Relaxed structures from a DFT study of the etch step HBr(g) → Br (on 1 Hf) + H (on 1 O) (HBr splitting its H-Br bond, starting over Hf and O) on hydroxylated monoclinic HfO2(001), with 7.6 bridging OH per nm²

They can include metastable forms and reference structures, such as a clean host or a free molecule. Learned potentials proposed many of the starting structures, and made any amorphous part.

A slab (BrH17Hf32O72), relaxed in r2SCAN+rVV10 with the first 36 atoms held:
122
Lattice="10.179 0 0 0 10.3684 0 0 0 27.5" pbc="T T F"
H 3.292 1.962 6
H 8.381 1.962 6.001
H 3.289 7.146 6
H 8.379 7.145 6
O 3.831 1.323 6.473
O 8.92 1.323 6.473
O 3.829 6.508 6.472
O 8.919 6.507 6.472
H 0.565 0.193 6.641
H 5.654 0.192 6.641
H 0.564 5.377 6.64
H 5.653 5.374 6.643
O 4.339 3.886 6.775
O 9.429 3.885 6.775
O 4.34 9.069 6.774
O 9.429 9.069 6.774
O 1.188 0.791 7.1
O 6.277 0.791 7.099
O 1.187 5.975 7.099
O 6.276 5.973 7.1
Hf 2.993 4.966 7.691
Hf 8.083 4.966 7.691
Hf 2.994 10.15 7.691
Hf 8.083 10.15 7.691
Hf 5.069 2.405 7.925
Hf 10.159 2.406 7.924
Hf 5.069 7.59 7.924
Hf 10.158 7.59 7.924
O 1.733 3.438 8.218
O 6.823 3.437 8.218
O 1.733 8.621 8.218
O 6.823 8.621 8.218
O 3.591 1.225 9.029
O 8.681 1.225 9.029
O 3.591 6.409 9.028
O 8.681 6.409 9.028
O 4.034 3.886 9.309
O 9.123 3.885 9.307
O 4.039 9.072 9.31
O 9.12 9.072 9.318
O 0.809 1.646 9.839
O 5.909 1.64 9.834
O 0.816 6.83 9.831
O 5.904 6.829 9.831
Hf 2.463 2.769 10.197
Hf 7.556 2.771 10.204
Hf 2.465 7.958 10.2
Hf 7.546 7.962 10.206
Hf 4.694 5.403 10.649
Hf 9.792 5.4 10.647
Hf 4.712 0.213 10.659
Hf 9.785 0.218 10.662
O 1.298 4.258 10.936
O 6.383 4.256 10.938
O 1.3 9.453 10.93
O 6.395 9.445 10.967
O 3.136 1.326 11.597
O 8.209 1.329 11.63
O 3.13 6.513 11.592
O 8.218 6.513 11.593
O 3.615 3.839 11.872
O 8.712 3.835 11.863
O 3.63 9.023 11.867
O 8.709 9.03 11.895
O 0.356 0.896 12.537
O 5.462 0.907 12.539
O 0.354 6.078 12.521
O 5.461 6.098 12.511
Hf 2.045 4.939 12.814
Hf 7.155 4.969 12.789
Hf 2.052 10.119 12.812
Hf 7.162 10.143 12.861
Hf 4.255 2.381 13.258
Hf 9.375 2.391 13.289
Hf 4.301 7.584 13.264
Hf 9.381 7.583 13.273
O 0.844 3.513 13.623
O 5.917 3.537 13.615
O 0.887 8.646 13.574
O 5.985 8.68 13.627
O 2.686 1.264 14.163
O 2.729 6.445 14.153
O 7.799 6.48 14.167
O 7.781 1.292 14.277
O 3.157 3.924 14.443
O 8.238 3.976 14.396
O 3.183 9.111 14.415
O 8.313 9.16 14.495
O 4.99 1.745 15.218
O 10.078 1.767 15.242
O 5.012 6.921 15.243
O 10.103 6.9 15.237
Hf 6.698 2.832 15.458
Hf 1.699 7.902 15.498
Hf 6.782 7.92 15.539
Hf 1.675 2.758 15.572
Hf 3.728 0.2 15.776
Hf 3.75 5.388 15.782
Hf 8.84 5.383 15.782
Hf 8.906 0.228 15.903
O 0.539 9.559 16.158
O 5.588 4.422 16.332
O 5.515 9.517 16.321
O 0.478 4.395 16.35
O 2.476 1.343 16.719
H 6.225 5.078 16.713
O 7.439 6.395 16.706
O 2.414 6.469 16.706
H 6.133 10.167 16.716
O 7.174 1.219 16.77
H 1.098 4.989 16.819
O 8.048 3.719 16.901
H 1.023 10.007 16.875
O 2.928 3.87 17.004
O 2.871 9.026 16.976
O 8.009 8.985 16.957
H 8.663 3.17 17.414
H 3.402 3.209 17.514
H 3.392 8.405 17.49
H 7.435 1.395 17.69
H 8.123 8.728 17.874
Br 9.652 1.108 18.436

A slab (BrH17Hf32O72), relaxed in r2SCAN+rVV10 with the first 36 atoms held:
122
Lattice="10.179 0 0 0 10.3684 0 0 0 27.5" pbc="T T F"
H 3.292 1.962 6
H 8.381 1.962 6.001
H 3.289 7.146 6
H 8.379 7.145 6
O 3.831 1.323 6.473
O 8.92 1.323 6.473
O 3.829 6.508 6.472
O 8.919 6.507 6.472
H 0.565 0.193 6.641
H 5.654 0.192 6.641
H 0.564 5.377 6.64
H 5.653 5.374 6.643
O 4.339 3.886 6.775
O 9.429 3.885 6.775
O 4.34 9.069 6.774
O 9.429 9.069 6.774
O 1.188 0.791 7.1
O 6.277 0.791 7.099
O 1.187 5.975 7.099
O 6.276 5.973 7.1
Hf 2.993 4.966 7.691
Hf 8.083 4.966 7.691
Hf 2.994 10.15 7.691
Hf 8.083 10.15 7.691
Hf 5.069 2.405 7.925
Hf 10.159 2.406 7.924
Hf 5.069 7.59 7.924
Hf 10.158 7.59 7.924
O 1.733 3.438 8.218
O 6.823 3.437 8.218
O 1.733 8.621 8.218
O 6.823 8.621 8.218
O 3.591 1.225 9.029
O 8.681 1.225 9.029
O 3.591 6.409 9.028
O 8.681 6.409 9.028
O 4.033 3.885 9.308
O 9.124 3.886 9.307
O 4.036 9.073 9.315
O 9.121 9.07 9.317
O 0.818 1.637 9.828
O 5.903 1.644 9.841
O 0.819 6.823 9.824
O 5.904 6.83 9.834
Hf 2.463 2.767 10.199
Hf 7.554 2.772 10.201
Hf 2.462 7.957 10.199
Hf 7.547 7.962 10.209
Hf 4.701 5.398 10.646
Hf 9.784 5.406 10.649
Hf 4.71 0.213 10.668
Hf 9.788 0.218 10.654
O 1.287 4.249 10.943
O 6.387 4.256 10.94
O 1.296 9.442 10.947
O 6.395 9.449 10.961
O 3.129 1.326 11.614
O 8.219 1.327 11.605
O 3.134 6.509 11.585
O 8.215 6.514 11.599
O 3.614 3.837 11.866
O 8.709 3.839 11.866
O 3.623 9.023 11.879
O 8.716 9.033 11.896
O 0.376 0.921 12.515
O 0.369 6.11 12.503
O 5.454 6.082 12.52
O 5.447 0.892 12.559
Hf 7.144 4.945 12.813
Hf 2.054 4.965 12.794
Hf 2.047 10.131 12.818
Hf 7.169 10.141 12.86
Hf 4.265 2.39 13.275
Hf 9.358 2.384 13.268
Hf 4.318 7.582 13.26
Hf 9.374 7.585 13.282
O 0.829 3.549 13.644
O 5.916 3.512 13.616
O 0.876 8.682 13.617
O 5.985 8.678 13.617
O 2.738 6.461 14.147
O 2.669 1.269 14.224
O 7.804 1.305 14.19
O 7.797 6.472 14.17
O 3.145 3.952 14.415
O 8.239 3.953 14.411
O 3.2 9.116 14.434
O 8.294 9.162 14.502
O 10.105 1.74 15.219
O 10.123 6.856 15.208
O 4.927 1.769 15.263
O 5.019 6.94 15.256
Hf 1.622 2.828 15.491
Hf 6.73 2.752 15.526
Hf 1.682 7.899 15.505
Hf 6.802 7.94 15.547
Hf 3.773 0.151 15.768
Hf 3.768 5.4 15.768
Hf 8.828 5.369 15.783
Hf 8.835 0.267 15.958
O 0.488 4.411 16.342
O 0.444 9.405 16.272
O 5.55 9.591 16.271
O 5.567 4.401 16.35
H 6.183 10.284 16.623
O 7.244 1.209 16.662
O 7.492 6.442 16.718
O 2.432 6.476 16.709
O 2.44 1.323 16.808
H 1.109 5.007 16.808
H 6.201 5.011 16.783
O 2.916 3.839 16.945
O 8.043 3.753 16.931
O 7.941 9.008 17.031
O 2.881 9.063 17.015
H 0.788 9.685 17.133
H 3.461 3.228 17.444
H 8.536 3.163 17.519
H 3.393 8.423 17.518
H 1.847 1.1 17.556
H 8.401 8.427 17.64
Br 9.908 1.148 18.416

A slab (BrH17Hf32O72), relaxed in r2SCAN+rVV10 with the first 36 atoms held:
122
Lattice="10.179 0 0 0 10.3684 0 0 0 27.5" pbc="T T F"
H 3.292 1.962 6
H 8.381 1.962 6.001
H 3.289 7.146 6
H 8.379 7.145 6
O 3.831 1.323 6.473
O 8.92 1.323 6.473
O 3.829 6.508 6.472
O 8.919 6.507 6.472
H 0.565 0.193 6.641
H 5.654 0.192 6.641
H 0.564 5.377 6.64
H 5.653 5.374 6.643
O 4.339 3.886 6.775
O 9.429 3.885 6.775
O 4.34 9.069 6.774
O 9.429 9.069 6.774
O 1.188 0.791 7.1
O 6.277 0.791 7.099
O 1.187 5.975 7.099
O 6.276 5.973 7.1
Hf 2.993 4.966 7.691
Hf 8.083 4.966 7.691
Hf 2.994 10.15 7.691
Hf 8.083 10.15 7.691
Hf 5.069 2.405 7.925
Hf 10.159 2.406 7.924
Hf 5.069 7.59 7.924
Hf 10.158 7.59 7.924
O 1.733 3.438 8.218
O 6.823 3.437 8.218
O 1.733 8.621 8.218
O 6.823 8.621 8.218
O 3.591 1.225 9.029
O 8.681 1.225 9.029
O 3.591 6.409 9.028
O 8.681 6.409 9.028
O 4.033 3.885 9.308
O 9.123 3.886 9.307
O 4.036 9.073 9.315
O 9.121 9.07 9.317
O 0.818 1.638 9.829
O 5.903 1.644 9.841
O 0.819 6.824 9.824
O 5.904 6.831 9.834
Hf 2.463 2.768 10.199
Hf 7.554 2.772 10.201
Hf 2.462 7.957 10.199
Hf 7.547 7.962 10.21
Hf 4.701 5.398 10.646
Hf 9.784 5.407 10.649
Hf 4.71 0.213 10.668
Hf 9.788 0.218 10.654
O 1.288 4.25 10.943
O 6.387 4.257 10.94
O 1.297 9.443 10.947
O 6.396 9.449 10.96
O 3.129 1.326 11.615
O 8.218 1.327 11.605
O 3.134 6.509 11.585
O 8.214 6.514 11.599
O 3.615 3.837 11.866
O 8.709 3.839 11.866
O 3.623 9.023 11.878
O 8.717 9.033 11.896
O 0.375 0.92 12.516
O 0.368 6.108 12.504
O 5.454 6.082 12.52
O 5.446 0.892 12.559
Hf 7.144 4.945 12.813
Hf 2.055 4.965 12.793
Hf 2.047 10.131 12.818
Hf 7.169 10.142 12.86
Hf 4.265 2.39 13.276
Hf 9.358 2.385 13.268
Hf 4.317 7.583 13.259
Hf 9.374 7.585 13.282
O 0.83 3.547 13.643
O 5.918 3.511 13.616
O 0.878 8.678 13.613
O 5.985 8.677 13.616
O 2.738 6.461 14.146
O 2.669 1.27 14.225
O 7.805 1.306 14.19
O 7.796 6.472 14.17
O 3.145 3.953 14.414
O 8.239 3.954 14.412
O 3.2 9.116 14.433
O 8.293 9.163 14.5
O 10.104 1.743 15.222
O 10.122 6.857 15.209
O 4.927 1.769 15.264
O 5.018 6.941 15.255
Hf 1.623 2.827 15.491
Hf 6.73 2.752 15.527
Hf 1.683 7.897 15.504
Hf 6.802 7.938 15.546
Hf 3.772 0.151 15.769
Hf 3.77 5.399 15.767
Hf 8.828 5.368 15.785
Hf 8.836 0.266 15.955
O 0.491 4.412 16.341
O 5.57 4.403 16.348
O 0.451 9.413 16.26
O 5.549 9.589 16.272
H 6.183 10.282 16.621
O 7.245 1.209 16.662
O 7.482 6.434 16.717
O 2.432 6.473 16.708
O 2.439 1.322 16.81
H 1.113 5.014 16.8
H 6.206 5.023 16.769
O 2.92 3.836 16.943
O 8.047 3.751 16.931
O 7.948 9.002 17.02
O 2.881 9.06 17.014
H 0.79 9.688 17.125
H 3.457 3.227 17.453
H 8.537 3.16 17.52
H 3.391 8.421 17.52
H 1.844 1.096 17.555
H 8.368 8.451 17.682
Br 9.907 1.131 18.42
